Relaxed structures: Y2SSe2

In strained Y2SSe2, one S atom in 7 was replaced by As, Br or Bi. All runs used one cell of 35 atoms, in which the atoms and the lattice normal to the strained plane relaxed.

Y2SSe2 (P-6m2), under -1% of biaxial strain in the (0001) plane (on the ordered crystal's own axes), relaxed in PBEsol (VASP):
{"group": "P-6m2", "cell": {"a": 4.281, "c": 8.953}, "sites": [["S", "1b", 0, 0, 0.5], ["Se", "2i", "2/3", "1/3", 0.18], ["Y", "1c", "1/3", "2/3", 0], ["Y", "1f", "2/3", "1/3", 0.5]]}

As substituting for S in Y2SSe2 (P-6m2), under -1% of biaxial strain in the (0001) plane (on the ordered crystal's own axes), 1 in 7, spin-polarized, relaxed in PBEsol (VASP):
{"group": "P-6", "cell": {"a": 11.327, "c": 8.933}, "sites": [["As", "1b", 0, 0, 0.5], ["S", "3k", 0.1258, 0.6827, 0.5], ["S", "3k", 0.4326, 0.1399, 0.5], ["Se", "2i", "2/3", "1/3", 0.1793], ["Se", "6l", 0.0967, 0.4736, 0.1801], ["Se", "6l", 0.2353, 0.1886, 0.1792], ["Y", "1c", "1/3", "2/3", 0], ["Y", "1f", "2/3", "1/3", 0.5], ["Y", "3j", 0.048, 0.2378, 0], ["Y", "3j", 0.4781, 0.384, 0], ["Y", "3k", 0.1061, 0.4571, 0.5], ["Y", "3k", 0.2518, 0.2002, 0.5]]}

Br substituting for S in Y2SSe2 (P-6m2), under -1% of biaxial strain in the (0001) plane (on the ordered crystal's own axes), 1 in 7, spin-polarized, relaxed in PBEsol (VASP):
{"group": "P-6", "cell": {"a": 11.327, "c": 8.933}, "sites": [["Br", "1b", 0, 0, 0.5], ["S", "3k", 0.127, 0.6815, 0.5], ["S", "3k", 0.4303, 0.1425, 0.5], ["Se", "2i", "2/3", "1/3", 0.1793], ["Se", "6l", 0.0963, 0.4728, 0.18], ["Se", "6l", 0.2368, 0.1906, 0.181], ["Y", "1c", "1/3", "2/3", 0], ["Y", "1f", "2/3", "1/3", 0.5], ["Y", "3j", 0.0477, 0.2379, 0], ["Y", "3j", 0.4775, 0.3836, 0], ["Y", "3k", 0.1042, 0.455, 0.5], ["Y", "3k", 0.2532, 0.2053, 0.5]]}

Bi substituting for S in Y2SSe2 (P-6m2), under -1% of biaxial strain in the (0001) plane (on the ordered crystal's own axes), 1 in 7, spin-polarized, relaxed in PBEsol (VASP):
{"group": "P-6", "cell": {"a": 11.327, "c": 8.905}, "sites": [["Bi", "1b", 0, 0, 0.5], ["S", "3k", 0.1169, 0.6574, 0.5], ["S", "3k", 0.4381, 0.1355, 0.5], ["Se", "2i", "2/3", "1/3", 0.1792], ["Se", "6l", 0.0989, 0.4702, 0.1807], ["Se", "6l", 0.2378, 0.1909, 0.1807], ["Y", "1c", "1/3", "2/3", 0], ["Y", "1f", "2/3", "1/3", 0.5], ["Y", "3j", 0.0486, 0.2375, 0], ["Y", "3j", 0.4802, 0.387, 0], ["Y", "3k", 0.1146, 0.4394, 0.5], ["Y", "3k", 0.2745, 0.2167, 0.5]]}
